Relaxed surfaces of TaC (Fm-3m)

Miller indices refer to the conventional cell with roughly a = 4.5 Å. A slab's termination, or an adsorbate's site, needn't be the most stable one. Unless it was free, the lattice is the bulk crystal's, which may come from another functional.

A (111) slab with Ta beyond the crystal's formula (5 C and 6 Ta atoms), relaxed in r2SCAN:
11
Lattice="3.1552 0 0 -1.5776 2.7325 0 0 0 27.781" pbc="T T F"
Ta 0 0 7.545
C 1.578 0.911 8.69
Ta 0 1.822 9.988
C 0 0 11.306
Ta 1.578 0.911 12.627
C 0 1.822 13.891
Ta 0 0 15.154
C 1.578 0.911 16.475
Ta 0 1.822 17.793
C 0 0 19.091
Ta 1.578 0.911 20.236

A (111) slab (12 C and 12 Ta atoms), relaxed in r2SCAN:
24
Lattice="3.1552 0 0 0 5.465 0 0 0 30.3573" pbc="T T F"
C 0 1.729 7.655
Ta 1.578 2.641 8.639
Ta 0 0.079 8.814
C 1.578 0.917 10.012
C 0 3.644 10.005
Ta 0 1.841 11.292
Ta 1.578 4.519 11.338
C 0 0 12.595
C 1.578 2.737 12.596
Ta 1.578 0.932 13.876
Ta 0 3.64 13.921
C 0 1.822 15.179
C 1.578 4.554 15.179
Ta 0 0.003 16.436
Ta 1.578 2.711 16.482
C 1.578 0.907 17.761
C 0 3.644 17.762
Ta 1.578 4.589 19.02
Ta 0 1.802 19.065
C 1.578 2.726 20.345
C 0 5.464 20.352
Ta 0 3.564 21.543
Ta 1.578 1.002 21.719
C 0 1.914 22.702
